Relaxed structures from a DFT study of Cl on Te's site at the coherent twin boundary on (111) in ZnTe (F-43m)

They can include metastable forms and reference structures, such as a clean host or a free molecule. Learned potentials proposed many of the starting structures, and made any amorphous part.

A guest at one site (ClTe119Zn120, charge +1), relaxed in r2SCAN:
240
Lattice="12.9704 -7.4884 0 0 14.9769 0 0 0 35.3345" pbc="T T T"
Te 6.483 -3.741 2.629
Te 10.77 -3.734 2.612
Te 4.278 0.007 2.622
Te 8.625 0.008 2.63
Te 6.488 3.748 2.629
Te 10.827 3.727 2.613
Te 2.201 3.754 2.612
Te 0 7.475 2.63
Te 4.346 7.497 2.63
Te 8.693 7.496 2.622
Te 2.144 11.215 2.613
Cl 0.001 14.745 2.557
Zn 6.461 -1.246 3.523
Zn 10.788 -1.223 3.525
Zn 4.348 2.49 3.545
Zn 8.644 2.504 3.524
Zn 6.51 6.242 3.523
Zn 10.795 6.184 3.509
Zn 2.183 6.265 3.525
Zn 0.001 9.959 3.532
Zn 4.327 9.992 3.524
Zn 8.623 9.979 3.545
Zn 2.175 13.673 3.508
Zn 0 2.927 3.67
Te 2.127 -1.227 6.132
Te 10.844 6.262 6.132
Te 8.634 -4.978 6.172
Te 6.477 -1.235 6.16
Te 10.805 -1.244 6.164
Te 0 2.49 6.205
Te 4.337 2.51 6.172
Te 8.655 2.506 6.161
Te 2.166 6.245 6.164
Te 6.494 6.253 6.161
Te 0 9.984 6.166
Te 4.316 9.994 6.161
Zn 4.311 -2.483 7.037
Zn 8.66 5.006 7.038
Zn 8.638 -2.479 7.066
Zn 2.198 1.254 7.066
Zn 6.497 1.257 7.066
Zn 10.809 1.252 7.065
Zn 0 5.02 7.077
Zn 4.333 5.009 7.066
Zn 2.162 8.741 7.065
Zn 6.474 8.746 7.066
Zn 10.774 8.743 7.066
Zn 0.001 12.47 7.069
Te 10.808 -6.236 9.707
Te 4.315 -2.485 9.689
Te 8.644 -2.489 9.71
Te 2.163 1.253 9.707
Te 6.489 1.256 9.71
Te 10.809 1.253 9.71
Te 0 5.001 9.716
Te 4.327 5 9.71
Te 8.655 5.003 9.689
Te 2.162 8.742 9.71
Te 6.482 8.745 9.71
Te 0 12.485 9.709
Zn 8.643 -4.985 10.602
Zn 2.162 -1.244 10.604
Zn 6.478 -1.242 10.597
Zn 10.804 -1.241 10.607
Zn 0 2.503 10.601
Zn 4.327 2.503 10.602
Zn 8.65 2.509 10.598
Zn 2.167 6.248 10.607
Zn 6.492 6.247 10.597
Zn 10.809 6.244 10.604
Zn 0 9.986 10.604
Zn 4.32 9.997 10.598
Te 8.647 -4.989 13.239
Te 2.162 -1.245 13.239
Te 6.483 -1.245 13.236
Te 10.808 -1.244 13.242
Te 0 2.499 13.238
Te 4.323 2.5 13.239
Te 8.647 2.503 13.236
Te 2.163 6.244 13.242
Te 6.488 6.243 13.236
Te 10.809 6.244 13.239
Te 0 9.988 13.241
Te 4.324 9.991 13.236
Zn 6.485 -3.74 14.126
Zn 10.809 -3.741 14.127
Zn 0 0.003 14.126
Zn 4.324 0.003 14.127
Zn 8.644 0.005 14.123
Zn 2.162 3.747 14.127
Zn 6.486 3.748 14.126
Zn 10.808 3.747 14.127
Zn 0 7.492 14.128
Zn 4.326 7.494 14.123
Zn 8.647 7.492 14.127
Zn 2.162 11.235 14.127
Te 6.486 -3.743 16.768
Te 10.809 -3.744 16.769
Te 0 0.001 16.768
Te 4.324 0.001 16.769
Te 8.646 0.001 16.766
Te 2.162 3.745 16.769
Te 6.485 3.745 16.768
Te 10.809 3.745 16.769
Te 0 7.489 16.77
Te 4.325 7.49 16.766
Te 8.647 7.489 16.769
Te 2.162 11.233 16.769
Zn 10.809 -6.24 17.653
Zn 4.324 -2.496 17.653
Zn 8.647 -2.495 17.652
Zn 2.162 1.248 17.653
Zn 6.485 1.249 17.653
Zn 10.808 1.248 17.653
Zn 0 4.993 17.653
Zn 4.324 4.994 17.652
Zn 8.647 4.993 17.653
Zn 2.163 8.737 17.653
Zn 6.485 8.737 17.653
Zn 0 12.481 17.653
Te 8.647 -2.498 20.298
Te 2.162 1.246 20.299
Te 6.486 1.246 20.299
Te 10.808 1.246 20.299
Te 0 4.99 20.299
Te 4.324 4.99 20.298
Te 8.647 4.99 20.299
Te 2.163 8.734 20.299
Te 6.485 8.734 20.299
Te 10.809 8.734 20.299
Te 0 12.479 20.299
Te 4.324 12.479 20.299
Zn 6.485 -1.251 21.18
Zn 10.809 -1.251 21.179
Zn 0 2.493 21.179
Zn 4.324 2.494 21.178
Zn 8.647 2.494 21.18
Zn 2.162 6.237 21.179
Zn 6.486 6.237 21.18
Zn 10.809 6.238 21.179
Zn 0 9.982 21.178
Zn 4.324 9.983 21.18
Zn 8.647 9.982 21.178
Zn 2.162 13.726 21.179
Te 6.485 -1.255 23.829
Te 10.809 -1.254 23.828
Te 0 2.49 23.828
Te 4.323 2.49 23.828
Te 8.646 2.492 23.829
Te 2.162 6.234 23.828
Te 6.486 6.234 23.829
Te 10.809 6.235 23.829
Te 0 9.98 23.828
Te 4.325 9.98 23.829
Te 8.648 9.979 23.828
Te 2.162 13.724 23.829
Zn 10.809 -3.751 24.712
Zn 4.323 -0.006 24.712
Zn 8.647 -0.006 24.708
Zn 2.162 3.737 24.712
Zn 6.483 3.737 24.714
Zn 10.809 3.739 24.711
Zn 0 7.484 24.709
Zn 4.324 7.483 24.708
Zn 8.648 7.483 24.712
Zn 2.162 11.227 24.711
Zn 6.488 11.226 24.714
Zn 0 14.971 24.711
Te 10.811 -3.754 27.376
Te 4.324 -0.01 27.376
Te 8.647 -0.008 27.37
Te 2.161 3.734 27.376
Te 6.479 3.732 27.378
Te 10.808 3.737 27.375
Te 0.001 7.483 27.373
Te 4.324 7.48 27.37
Te 8.648 7.479 27.376
Te 2.163 11.226 27.375
Te 6.492 11.221 27.378
Te 0.001 14.968 27.375
Zn 6.488 -1.258 28.249
Zn 10.809 -1.255 28.246
Zn 8.645 2.487 28.249
Zn 2.162 6.233 28.246
Zn 6.484 6.23 28.249
Zn 4.326 9.976 28.249
Zn 0.001 2.485 28.255
Zn 4.318 2.483 28.262
Zn 10.81 6.233 28.254
Zn 0.001 9.979 28.254
Zn 8.654 9.972 28.262
Zn 2.162 13.721 28.254
Te 6.489 -1.261 30.903
Te 10.808 -1.257 30.899
Te 0.001 2.484 30.914
Te 4.311 2.477 30.922
Te 8.643 2.484 30.903
Te 2.164 6.231 30.899
Te 6.483 6.228 30.903
Te 10.808 6.229 30.912
Te 0.001 9.978 30.91
Te 4.328 9.972 30.903
Te 8.66 9.966 30.922
Te 2.163 13.717 30.912
Zn 8.65 -2.508 31.775
Zn 2.148 1.228 31.801
Zn 6.483 1.235 31.777
Zn 10.807 1.238 31.772
Zn 0.001 4.988 31.764
Zn 4.321 4.98 31.775
Zn 8.642 4.979 31.773
Zn 2.165 8.726 31.773
Zn 6.488 8.723 31.777
Zn 10.824 8.716 31.801
Zn 0.001 12.475 31.779
Zn 4.329 12.467 31.773
Te 8.649 -2.509 34.433
Te 6.485 1.235 34.433
Te 10.804 1.23 34.429
Te 0 4.997 34.423
Te 4.323 4.979 34.433
Te 8.64 4.979 34.43
Te 2.167 8.719 34.429
Te 6.487 8.724 34.434
Te 4.331 12.467 34.43
Te 2.148 1.227 34.483
Te 10.823 8.715 34.483
Te 0.001 12.445 34.451
Zn 10.822 -3.74 35.285
Zn 4.335 -0.019 35.306
Zn 8.645 -0.013 35.315
Zn 2.15 3.748 35.285
Zn 6.481 3.729 35.312
Zn 10.79 3.72 35.297
Zn 0.001 7.491 35.315
Zn 4.327 7.475 35.315
Zn 8.636 7.469 35.305
Zn 2.182 11.208 35.298
Zn 6.49 11.218 35.312
Zn 0.001 14.92 35.285

A guest at one site (ClTe119Zn120, charge +1), relaxed in r2SCAN:
240
Lattice="12.9704 -7.4884 0 0 14.9769 0 0 0 35.3345" pbc="T T T"
Te 6.486 -3.744 2.624
Te 10.809 -3.744 2.624
Te 0 0 2.624
Te 4.324 0 2.624
Te 8.647 0 2.623
Te 2.162 3.744 2.624
Te 6.485 3.744 2.624
Te 10.809 3.744 2.624
Te 0 7.489 2.624
Te 4.324 7.489 2.623
Te 8.647 7.489 2.624
Te 2.162 11.233 2.624
Zn 8.647 -4.992 3.5
Zn 2.162 -1.248 3.498
Zn 6.486 -1.248 3.498
Zn 10.809 -1.248 3.498
Zn 0 2.497 3.498
Zn 4.324 2.496 3.5
Zn 8.647 2.496 3.498
Zn 2.162 6.241 3.498
Zn 6.486 6.241 3.498
Zn 10.809 6.241 3.498
Zn 0 9.985 3.5
Zn 4.324 9.985 3.498
Te 8.647 -4.992 6.154
Te 2.162 -1.248 6.153
Te 6.486 -1.247 6.152
Te 10.808 -1.248 6.152
Te 0 2.497 6.152
Te 4.324 2.497 6.154
Te 8.647 2.496 6.152
Te 2.162 6.24 6.152
Te 6.485 6.241 6.152
Te 10.809 6.24 6.152
Te 0 9.984 6.154
Te 4.323 9.984 6.152
Zn 10.809 -6.24 7.028
Zn 4.325 -2.496 7.028
Zn 8.647 -2.495 7.031
Zn 2.162 1.248 7.028
Zn 6.487 1.248 7.031
Zn 10.808 1.248 7.031
Zn 0 4.994 7.028
Zn 4.324 4.993 7.031
Zn 8.646 4.992 7.028
Zn 2.163 8.736 7.031
Zn 6.485 8.737 7.031
Zn 0 12.481 7.028
Te 10.807 -6.239 9.698
Te 4.329 -2.499 9.696
Te 8.645 -2.493 9.698
Te 2.163 1.249 9.698
Te 6.489 1.249 9.697
Te 10.807 1.245 9.697
Te 0 4.998 9.696
Te 4.326 4.995 9.698
Te 8.642 4.989 9.696
Te 2.163 8.734 9.697
Te 6.482 8.737 9.697
Te 0 12.479 9.698
Zn 8.642 -4.989 10.567
Zn 2.169 -1.252 10.555
Zn 6.485 -1.244 10.58
Zn 10.805 -1.25 10.58
Zn 0 2.505 10.555
Zn 4.329 2.499 10.567
Zn 8.65 2.494 10.58
Zn 2.165 6.239 10.58
Zn 6.485 6.244 10.58
Zn 10.801 6.236 10.555
Zn 0 9.978 10.567
Zn 4.32 9.983 10.58
Te 8.633 -4.984 13.223
Te 2.198 -1.269 13.232
Te 10.806 -1.25 13.236
Te 6.485 -1.245 13.236
Te 0 2.538 13.232
Te 4.338 2.504 13.223
Te 8.65 2.495 13.236
Te 2.165 6.238 13.236
Te 6.486 6.244 13.236
Te 10.773 6.22 13.232
Te 0 9.968 13.223
Te 4.321 9.983 13.236
Zn 0 0 13.681
Zn 6.474 -3.737 14.12
Zn 10.774 -3.739 14.114
Zn 4.345 0.027 14.114
Zn 8.647 0 14.124
Zn 2.196 3.749 14.114
Zn 10.822 3.712 14.113
Zn 6.497 3.751 14.12
Zn 0 7.475 14.12
Zn 4.324 7.488 14.124
Zn 8.625 7.516 14.114
Zn 2.149 11.2 14.113
Te 10.841 -3.774 16.761
Te 6.494 -3.749 16.766
Te 4.281 -0.013 16.761
Te 8.647 0 16.771
Te 2.13 3.715 16.761
Te 6.477 3.739 16.766
Te 10.818 3.787 16.761
Te 0 7.498 16.766
Te 4.324 7.488 16.771
Te 8.69 7.476 16.761
Te 2.153 11.275 16.761
Cl 0 0.001 16.995
Zn 10.792 -6.23 17.707
Zn 4.339 -2.505 17.668
Zn 8.661 -2.508 17.658
Zn 6.468 1.242 17.658
Zn 2.18 1.259 17.707
Zn 10.812 1.266 17.658
Zn 0 5.01 17.668
Zn 4.31 4.98 17.658
Zn 8.631 4.984 17.668
Zn 6.503 8.731 17.658
Zn 2.158 8.754 17.658
Zn 0 12.456 17.708
Te 10.83 -6.252 20.316
Te 4.33 -2.5 20.302
Te 8.654 -2.498 20.296
Te 2.141 1.236 20.316
Te 6.48 1.243 20.296
Te 10.807 1.255 20.296
Te 0 5 20.302
Te 4.316 4.991 20.296
Te 8.64 4.988 20.302
Te 2.164 8.744 20.296
Te 6.491 8.731 20.296
Te 0 12.505 20.316
Zn 8.646 -4.991 21.183
Zn 2.181 -1.259 21.21
Zn 6.492 -1.251 21.191
Zn 10.808 -1.241 21.191
Zn 0 2.518 21.21
Zn 4.325 2.497 21.183
Zn 8.641 2.492 21.191
Zn 2.163 6.248 21.191
Zn 6.479 6.238 21.191
Zn 10.789 6.23 21.21
Zn 0 9.983 21.183
Zn 4.329 9.98 21.191
Te 8.652 -4.995 23.821
Te 2.164 -1.249 23.839
Te 6.488 -1.25 23.827
Te 10.809 -1.245 23.827
Te 0 2.499 23.839
Te 4.319 2.494 23.821
Te 8.644 2.495 23.827
Te 2.162 6.244 23.827
Te 6.483 6.239 23.827
Te 10.807 6.239 23.839
Te 0 9.99 23.821
Te 4.326 9.983 23.827
Zn 6.489 -3.746 24.719
Zn 10.806 -3.739 24.724
Zn 0 0 24.727
Zn 4.329 0 24.724
Zn 8.647 0 24.724
Zn 2.165 3.749 24.724
Zn 6.482 3.742 24.719
Zn 10.806 3.739 24.724
Zn 0 7.492 24.719
Zn 4.324 7.488 24.724
Zn 8.641 7.489 24.724
Zn 2.164 11.228 24.724
Te 6.487 -3.745 27.368
Te 10.808 -3.743 27.372
Te 0 0 27.374
Te 4.325 0.001 27.372
Te 8.647 0 27.372
Te 2.163 3.745 27.372
Te 6.484 3.744 27.368
Te 10.809 3.743 27.372
Te 0 7.49 27.368
Te 4.324 7.489 27.372
Te 8.646 7.489 27.372
Te 2.162 11.232 27.372
Zn 8.647 -4.992 28.262
Zn 2.163 -1.249 28.261
Zn 6.487 -1.249 28.26
Zn 10.81 -1.246 28.261
Zn 0 2.498 28.261
Zn 4.324 2.497 28.262
Zn 8.646 2.496 28.26
Zn 2.162 6.242 28.261
Zn 6.485 6.239 28.261
Zn 10.808 6.24 28.261
Zn 0 9.984 28.262
Zn 4.325 9.985 28.26
Te 8.647 -4.992 30.902
Te 2.162 -1.248 30.902
Te 6.486 -1.248 30.901
Te 10.809 -1.248 30.901
Te 0 2.497 30.902
Te 4.324 2.496 30.902
Te 8.647 2.496 30.901
Te 2.162 6.241 30.901
Te 6.485 6.24 30.901
Te 10.809 6.24 30.902
Te 0 9.985 30.902
Te 4.324 9.985 30.901
Zn 10.809 -6.24 31.783
Zn 4.324 -2.496 31.784
Zn 8.648 -2.496 31.783
Zn 2.162 1.248 31.783
Zn 6.486 1.248 31.783
Zn 10.809 1.249 31.783
Zn 0 4.993 31.784
Zn 4.323 4.993 31.783
Zn 8.647 4.992 31.784
Zn 2.162 8.737 31.783
Zn 6.486 8.736 31.783
Zn 0 12.481 31.783
Te 10.809 -6.24 34.43
Te 4.324 -2.496 34.43
Te 8.647 -2.496 34.43
Te 2.162 1.248 34.43
Te 6.485 1.248 34.43
Te 10.809 1.248 34.43
Te 0 4.993 34.43
Te 4.324 4.992 34.43
Te 8.647 4.992 34.43
Te 2.162 8.737 34.43
Te 6.486 8.737 34.43
Te 0 12.481 34.43
Zn 6.486 -3.744 35.308
Zn 10.809 -3.744 35.308
Zn 0 0 35.308
Zn 4.324 0 35.308
Zn 8.647 0 35.308
Zn 2.162 3.744 35.308
Zn 6.485 3.744 35.308
Zn 10.809 3.745 35.308
Zn 0 7.489 35.308
Zn 4.324 7.489 35.308
Zn 8.647 7.489 35.308
Zn 2.162 11.233 35.308

A guest at one site (ClTe119Zn120, charge +1), relaxed in r2SCAN:
240
Lattice="12.9704 -7.4884 0 0 14.9769 0 0 0 35.3345" pbc="T T T"
Te 6.486 -3.745 2.631
Te 10.809 -3.744 2.631
Te 0 0 2.631
Te 4.324 0 2.631
Te 8.647 -0.001 2.634
Te 2.161 3.744 2.631
Te 6.484 3.744 2.631
Te 10.809 3.745 2.631
Te 0 7.489 2.631
Te 4.323 7.489 2.634
Te 8.647 7.488 2.631
Te 2.162 11.233 2.631
Zn 8.648 -4.993 3.508
Zn 2.162 -1.248 3.508
Zn 6.484 -1.25 3.509
Zn 10.81 -1.249 3.51
Zn 0 2.496 3.508
Zn 4.322 2.495 3.508
Zn 8.647 2.497 3.507
Zn 2.16 6.24 3.509
Zn 6.486 6.24 3.507
Zn 10.809 6.24 3.508
Zn 0 9.986 3.508
Zn 4.324 9.986 3.51
Te 12.968 -4.995 6.162
Te 6.479 -1.252 6.163
Te 10.809 -1.252 6.164
Te 4.319 2.494 6.161
Te 8.645 2.496 6.16
Te 12.968 2.497 6.162
Te 2.156 6.237 6.163
Te 6.484 6.239 6.16
Te 10.807 6.239 6.162
Te 4.32 9.987 6.164
Te 8.646 9.983 6.162
Te 2.158 13.728 6.162
Zn 8.644 -2.497 7.038
Zn 2.157 1.245 7.043
Zn 6.483 1.246 7.034
Zn 10.807 1.246 7.037
Zn 4.321 4.992 7.034
Zn 8.646 4.992 7.042
Zn 12.968 4.993 7.042
Zn 2.159 8.734 7.038
Zn 6.482 8.736 7.037
Zn 10.808 8.735 7.042
Zn 12.968 -2.504 7.051
Zn 4.316 12.482 7.051
Te 8.639 -2.498 9.703
Te 12.965 -2.514 9.722
Te 2.157 1.245 9.714
Te 6.483 1.245 9.7
Te 10.805 1.242 9.703
Te 4.319 4.992 9.7
Te 8.646 4.992 9.71
Te 12.966 4.989 9.712
Te 2.157 8.731 9.703
Te 6.478 8.737 9.703
Te 10.803 8.734 9.712
Te 4.306 12.485 9.722
Zn 12.965 -5.012 10.605
Zn 10.803 -1.254 10.581
Zn 6.478 -1.249 10.58
Zn 4.324 2.497 10.569
Zn 8.644 2.491 10.577
Zn 12.966 2.488 10.579
Zn 2.157 6.235 10.58
Zn 6.479 6.24 10.577
Zn 10.808 6.24 10.582
Zn 4.315 9.983 10.581
Zn 8.638 9.985 10.579
Zn 2.142 13.734 10.605
Te 6.478 -1.251 13.236
Te 10.803 -1.252 13.236
Te 4.332 2.501 13.226
Te 8.639 2.486 13.232
Te 12.967 2.486 13.233
Te 2.156 6.236 13.236
Te 6.472 6.239 13.232
Te 4.317 9.982 13.236
Te 8.637 9.987 13.233
Te 12.964 -5.011 13.285
Te 10.781 6.225 13.252
Te 2.142 13.733 13.285
Zn 10.791 -3.741 14.109
Zn 4.326 0.016 14.088
Zn 8.642 -0.006 14.118
Zn 12.964 -0.009 14.115
Zn 2.177 3.739 14.088
Zn 6.493 3.749 14.118
Zn 10.802 3.717 14.101
Zn 4.315 7.487 14.118
Zn 8.62 7.496 14.101
Zn 12.926 7.463 14.081
Zn 2.156 11.216 14.109
Zn 6.474 11.231 14.115
Te 4.357 -0.026 16.75
Te 2.156 3.786 16.75
Cl 12.774 7.374 16.693
Te 10.842 -3.778 16.76
Te 6.494 -3.742 16.766
Te 8.671 -0.013 16.768
Te 6.478 3.74 16.768
Te 10.789 3.755 16.751
Te 0.007 7.495 16.766
Te 4.324 7.515 16.768
Te 8.646 7.467 16.751
Te 2.15 11.279 16.759
Zn 12.933 4.956 17.645
Zn 10.763 8.72 17.643
Zn 8.666 -2.515 17.66
Zn 12.957 -2.475 17.683
Zn 6.523 1.245 17.663
Zn 10.822 1.252 17.662
Zn 4.34 5.026 17.663
Zn 8.629 4.982 17.67
Zn 6.495 8.746 17.662
Zn 2.155 8.762 17.66
Zn 4.336 12.459 17.683
Zn 2.542 1.467 17.808
Te 10.85 -6.257 20.267
Te 4.347 -2.499 20.31
Te 8.668 -2.495 20.298
Te 2.162 1.248 20.343
Te 6.496 1.249 20.302
Te 10.818 1.263 20.299
Te 0.01 5.014 20.31
Te 4.33 5.001 20.302
Te 8.651 4.994 20.305
Te 6.503 8.737 20.299
Te 2.173 8.754 20.298
Te 0.006 12.525 20.268
Zn 8.671 -4.995 21.17
Zn 12.962 -4.956 21.198
Zn 6.51 -1.245 21.197
Zn 10.814 -1.23 21.199
Zn 4.353 2.513 21.209
Zn 8.656 2.501 21.198
Zn 6.494 6.246 21.198
Zn 10.804 6.238 21.2
Zn 2.177 6.259 21.197
Zn 0.01 10.006 21.17
Zn 4.342 9.98 21.199
Zn 2.19 13.704 21.198
Te 8.668 -4.992 23.812
Te 2.171 -1.243 23.829
Te 6.499 -1.245 23.832
Te 10.818 -1.238 23.833
Te 0.009 2.501 23.829
Te 4.335 2.503 23.839
Te 8.656 2.501 23.834
Te 6.494 6.246 23.834
Te 10.818 6.245 23.83
Te 2.171 6.251 23.832
Te 0.011 10.003 23.812
Te 4.337 9.988 23.833
Zn 6.505 -3.745 24.717
Zn 10.817 -3.735 24.725
Zn 0.008 0.004 24.725
Zn 4.337 0.002 24.725
Zn 8.657 0.007 24.731
Zn 10.818 3.748 24.725
Zn 2.17 3.755 24.725
Zn 6.499 3.752 24.732
Zn 0.009 7.505 24.717
Zn 4.334 7.493 24.731
Zn 8.655 7.495 24.725
Zn 2.173 11.235 24.725
Te 6.497 -3.742 27.368
Te 10.816 -3.739 27.373
Te 0.008 0.005 27.372
Te 4.332 0.003 27.373
Te 8.655 0.005 27.377
Te 2.169 3.749 27.373
Te 6.493 3.749 27.378
Te 10.817 3.749 27.373
Te 0.008 7.497 27.368
Te 4.332 7.492 27.377
Te 8.655 7.494 27.373
Te 2.17 11.237 27.373
Zn 8.656 -4.988 28.266
Zn 2.17 -1.244 28.264
Zn 6.493 -1.247 28.264
Zn 10.818 -1.242 28.263
Zn 0.007 2.501 28.264
Zn 4.33 2.5 28.265
Zn 8.656 2.501 28.267
Zn 2.167 6.247 28.264
Zn 6.494 6.246 28.267
Zn 10.816 6.245 28.264
Zn 0.008 9.99 28.266
Zn 4.334 9.99 28.263
Te 8.652 -4.989 30.906
Te 2.167 -1.245 30.905
Te 6.49 -1.246 30.905
Te 10.815 -1.245 30.904
Te 0.005 2.499 30.905
Te 4.328 2.499 30.906
Te 8.653 2.499 30.907
Te 2.166 6.244 30.905
Te 6.491 6.244 30.907
Te 10.814 6.243 30.905
Te 0.006 9.988 30.906
Te 4.329 9.988 30.904
Zn 10.814 -6.238 31.789
Zn 4.329 -2.493 31.789
Zn 8.653 -2.493 31.789
Zn 2.167 1.251 31.789
Zn 6.49 1.25 31.789
Zn 10.814 1.251 31.79
Zn 0.005 4.995 31.789
Zn 4.328 4.996 31.789
Zn 8.652 4.995 31.79
Zn 2.168 8.74 31.789
Zn 6.49 8.74 31.79
Zn 0.005 12.484 31.789
Te 10.812 -6.239 34.435
Te 4.326 -2.495 34.435
Te 8.65 -2.494 34.435
Te 2.164 1.25 34.435
Te 6.488 1.249 34.435
Te 10.811 1.249 34.436
Te 0.003 4.994 34.435
Te 4.326 4.994 34.435
Te 8.65 4.994 34.436
Te 2.165 8.738 34.435
Te 6.488 8.738 34.436
Te 0.003 12.482 34.435
Zn 6.488 -3.743 35.316
Zn 10.811 -3.743 35.316
Zn 0.003 0.001 35.316
Zn 4.326 0.001 35.315
Zn 8.649 0.001 35.318
Zn 2.164 3.746 35.315
Zn 6.487 3.745 35.315
Zn 10.811 3.746 35.316
Zn 0.003 7.49 35.316
Zn 4.326 7.49 35.318
Zn 8.65 7.49 35.316
Zn 2.164 11.234 35.316
